Relaxed structures: C2/m NbAs2(20-1) on I4/mmm Li2CN2(100)

4 cells of NbAs2(20-1) on 3 of Li2CN2(100), with [1-32] along [001]; the film is strained by +3.2% and −1.3% in the plane and −0.2% along its normal. The learned potential PET-MAD placed the film on the substrate, for up to three pairs of terminations. DFT then relaxed up to 6 Å on each side of the interface, with the rest of the substrate held and the rest of the film rigid, and the same atoms of each slab alone.

The interface (48 As, 30 C, 60 Li, 60 N and 24 Nb atoms), relaxed in r2SCAN+rVV10:
222
Lattice="0 8.7267 0 -10.9056 0 0 0 0 44.8" pbc="T T F"
Li -10.901 2.379 7.232
Li -7.266 2.379 7.232
Li -3.631 2.379 7.232
N -9.083 3.13 7.226
N -5.448 3.13 7.226
N -1.813 3.13 7.226
C -9.085 4.357 7.217
C -5.449 4.357 7.217
C -1.814 4.357 7.217
N -9.085 5.584 7.226
N -5.449 5.584 7.226
N -1.814 5.584 7.226
Li -10.904 6.348 7.222
Li -7.269 6.348 7.222
Li -3.633 6.348 7.222
N -10.904 1.221 8.979
N -7.269 1.221 8.979
N -3.633 1.221 8.979
Li -9.086 2.181 8.999
Li -5.451 2.181 8.999
Li -1.816 2.181 8.999
Li -9.085 6.538 8.997
Li -5.45 6.538 8.997
Li -1.815 6.538 8.997
N -10.903 7.496 8.976
N -7.268 7.496 8.976
N -3.633 7.496 8.976
C -10.904 8.722 8.98
C -7.269 8.722 8.98
C -3.634 8.722 8.98
Li -10.903 2.185 10.811
Li -7.267 2.185 10.811
Li -3.632 2.185 10.811
N -9.085 3.135 10.824
N -5.45 3.135 10.824
N -1.815 3.135 10.824
C -9.087 4.361 10.822
C -5.452 4.361 10.822
C -1.817 4.361 10.822
N -9.088 5.586 10.826
N -5.453 5.586 10.826
N -1.818 5.586 10.826
Li -7.271 6.541 10.812
Li -3.636 6.541 10.812
Li -0.001 6.541 10.812
C -7.27 0 12.633
C -3.635 0 12.633
C 0 0 12.633
N -7.27 1.23 12.633
N -3.635 1.23 12.633
N 0 1.23 12.633
Li -9.088 2.182 12.633
Li -5.453 2.182 12.633
Li -1.818 2.182 12.633
Li -9.088 6.545 12.633
Li -5.453 6.545 12.633
Li -1.818 6.545 12.633
N -7.27 7.496 12.633
N -3.635 7.496 12.633
N 0 7.496 12.633
Li -7.27 2.182 14.451
Li -3.635 2.182 14.451
Li 0 2.182 14.451
N -9.088 3.133 14.451
N -5.453 3.133 14.451
N -1.818 3.133 14.451
C -9.088 4.363 14.451
C -5.453 4.363 14.451
C -1.818 4.363 14.451
N -9.088 5.594 14.451
N -5.453 5.594 14.451
N -1.818 5.594 14.451
Li -7.27 6.545 14.451
Li -3.635 6.545 14.451
Li 0 6.545 14.451
C -7.27 0 16.268
C -3.635 0 16.268
C 0 0 16.268
N -7.27 1.23 16.268
N -3.635 1.23 16.268
N 0 1.23 16.268
Li -9.088 2.182 16.268
Li -5.453 2.182 16.268
Li -1.818 2.182 16.268
Li -9.088 6.545 16.268
Li -5.453 6.545 16.268
Li -1.818 6.545 16.268
N -7.27 7.496 16.268
N -3.635 7.496 16.268
N 0 7.496 16.268
Li -7.27 2.182 18.086
Li -3.635 2.182 18.086
Li 0 2.182 18.086
N -9.088 3.133 18.086
N -5.453 3.133 18.086
N -1.818 3.133 18.086
C -9.088 4.363 18.086
C -5.453 4.363 18.086
C -1.818 4.363 18.086
N -9.088 5.594 18.086
N -5.453 5.594 18.086
N -1.818 5.594 18.086
Li -7.27 6.545 18.086
Li -3.635 6.545 18.086
Li 0 6.545 18.086
N -7.275 1.207 19.844
N -0.044 1.2 19.805
Li -9.095 2.119 19.844
N -3.607 7.48 19.836
Li -1.885 2.148 19.92
Li -5.464 2.171 19.914
Li -9.064 6.527 19.927
Li -5.451 6.541 19.895
Li -1.766 6.534 19.924
N -7.256 7.481 19.943
C -7.265 8.708 19.893
C -3.64 8.704 19.902
C -0.005 8.704 19.892
N -3.674 1.206 19.963
N -10.871 7.478 19.976
Li -0.025 2.247 21.517
Li -7.321 2.138 21.646
N -9.123 3.124 21.626
Li -3.589 6.421 21.575
C -9.06 4.345 21.692
C -5.49 4.314 21.75
N -5.448 5.541 21.695
Li -3.744 2.136 21.838
N -5.529 3.087 21.799
C -1.818 4.312 21.832
N -1.739 5.536 21.777
N -9.005 5.57 21.765
Li -10.811 6.464 21.808
Li -7.243 6.528 21.757
N -1.891 3.079 21.866
N -10.872 0.933 22.899
N -3.588 7.72 22.949
N -7.479 1.046 23.275
Li -9.193 2.028 23.388
Li -5.349 6.596 23.42
C -10.687 8.565 23.351
C -7.363 8.595 23.548
C -4.028 8.678 23.545
Li -1.496 1.992 23.563
Li -1.889 6.783 23.566
Li -5.835 2.257 23.748
Li -8.864 6.245 23.701
N -10.526 7.425 23.843
N -7.233 7.4 23.867
N -4.484 0.907 24.182
As -7.637 4.586 25.644
As -10.324 2.557 25.732
As -2.003 0.408 25.756
As -4.353 3.496 25.797
As -1.695 5.521 25.823
As -4.766 6.746 25.82
As -9.952 7.674 25.928
As -7.146 1.225 26.175
Nb -4.575 0.799 26.414
Nb -7.341 7.259 26.384
Nb -1.935 2.993 26.624
Nb -10.14 5.09 26.602
Nb -0.212 0.727 27.646
Nb -5.7 5.072 27.636
Nb -2.935 7.272 27.635
Nb -8.431 2.914 27.662
As -5.803 2.457 28.142
As -8.593 0.17 28.154
As -0.454 6.771 28.241
As -3.189 4.636 28.256
As -2.767 1.18 28.446
As -8.223 5.555 28.422
As -5.483 7.732 28.4
As -0.062 3.368 28.491
As -5.843 5.32 30.345
As -3.122 7.496 30.346
As -0.387 0.938 30.36
As -8.556 3.122 30.362
As -5.471 1.869 30.567
As -2.745 4.051 30.567
As -0.018 6.232 30.567
As -8.198 8.414 30.567
Nb -2.927 1.42 31.163
Nb -0.2 3.602 31.163
Nb -8.379 5.784 31.163
Nb -5.653 7.965 31.163
Nb -9.425 1.354 32.267
Nb -6.699 3.535 32.267
Nb -3.972 5.717 32.267
Nb -1.246 7.899 32.267
As -6.88 0.903 32.863
As -4.154 3.084 32.863
As -1.427 5.266 32.863
As -9.607 7.448 32.863
As -1.064 1.836 33.079
As -9.243 4.018 33.079
As -6.517 6.2 33.079
As -3.79 8.381 33.079
As -9.535 1.563 34.974
As -6.809 3.745 34.974
As -4.082 5.926 34.974
As -1.356 8.108 34.974
As -6.472 0.328 35.201
As -3.745 2.51 35.201
As -1.019 4.691 35.201
As -9.198 6.873 35.201
Nb -1.194 2.065 35.781
Nb -9.373 4.247 35.781
Nb -6.647 6.428 35.781
Nb -3.921 8.61 35.781
Nb -7.659 1.977 36.876
Nb -4.933 4.159 36.876
Nb -2.206 6.34 36.876
Nb -10.386 8.522 36.876
As -5.128 1.595 37.48
As -2.401 3.777 37.48
As -10.581 5.958 37.48
As -7.854 8.14 37.48
As -1.99 0.211 37.631
As -10.169 2.393 37.631
As -7.443 4.575 37.631
As -4.716 6.756 37.631

The strained slab of C2/m NbAs2(20-1) alone (48 As and 24 Nb atoms), relaxed in r2SCAN+rVV10:
72
Lattice="0 8.7267 0 -10.9056 0 0 0 0 25.6" pbc="T T F"
As -2.127 0.31 6.847
As -10.306 2.492 6.847
As -7.58 4.673 6.847
As -4.854 6.855 6.847
As -7.16 1.151 6.989
As -4.434 3.332 6.989
As -1.707 5.514 6.989
As -9.887 7.696 6.989
Nb -4.654 0.75 7.628
Nb -1.928 2.932 7.628
Nb -10.107 5.114 7.628
Nb -7.381 7.295 7.628
Nb -0.225 0.697 8.729
Nb -8.404 2.879 8.729
Nb -5.678 5.06 8.729
Nb -2.951 7.242 8.729
As -8.605 0.218 9.276
As -5.879 2.399 9.276
As -3.152 4.581 9.276
As -0.426 6.763 9.276
As -2.769 1.162 9.517
As -0.042 3.344 9.517
As -8.222 5.526 9.517
As -5.495 7.707 9.517
As -0.374 0.928 11.44
As -8.553 3.109 11.44
As -5.827 5.291 11.44
As -3.1 7.473 11.44
As -5.455 1.848 11.656
As -2.729 4.03 11.656
As -0.003 6.212 11.656
As -8.182 8.393 11.656
Nb -2.911 1.4 12.252
Nb -0.184 3.581 12.252
Nb -8.364 5.763 12.252
Nb -5.637 7.945 12.252
Nb -9.409 1.333 13.356
Nb -6.683 3.515 13.356
Nb -3.956 5.697 13.356
Nb -1.23 7.878 13.356
As -6.864 0.882 13.952
As -4.138 3.064 13.952
As -1.411 5.245 13.952
As -9.591 7.427 13.952
As -1.048 1.816 14.168
As -9.227 3.997 14.168
As -6.501 6.179 14.168
As -3.774 8.361 14.168
As -9.519 1.542 16.063
As -6.793 3.724 16.063
As -4.067 5.906 16.063
As -1.34 8.088 16.063
As -6.456 0.307 16.29
As -3.73 2.489 16.29
As -1.003 4.671 16.29
As -9.182 6.852 16.29
Nb -1.178 2.044 16.871
Nb -9.358 4.226 16.871
Nb -6.631 6.408 16.871
Nb -3.905 8.589 16.871
Nb -7.643 1.956 17.965
Nb -4.917 4.138 17.965
Nb -2.19 6.32 17.965
Nb -10.37 8.501 17.965
As -5.112 1.574 18.569
As -2.385 3.756 18.569
As -10.565 5.938 18.569
As -7.838 8.12 18.569
As -1.974 0.191 18.721
As -10.153 2.373 18.721
As -7.427 4.554 18.721
As -4.7 6.736 18.721
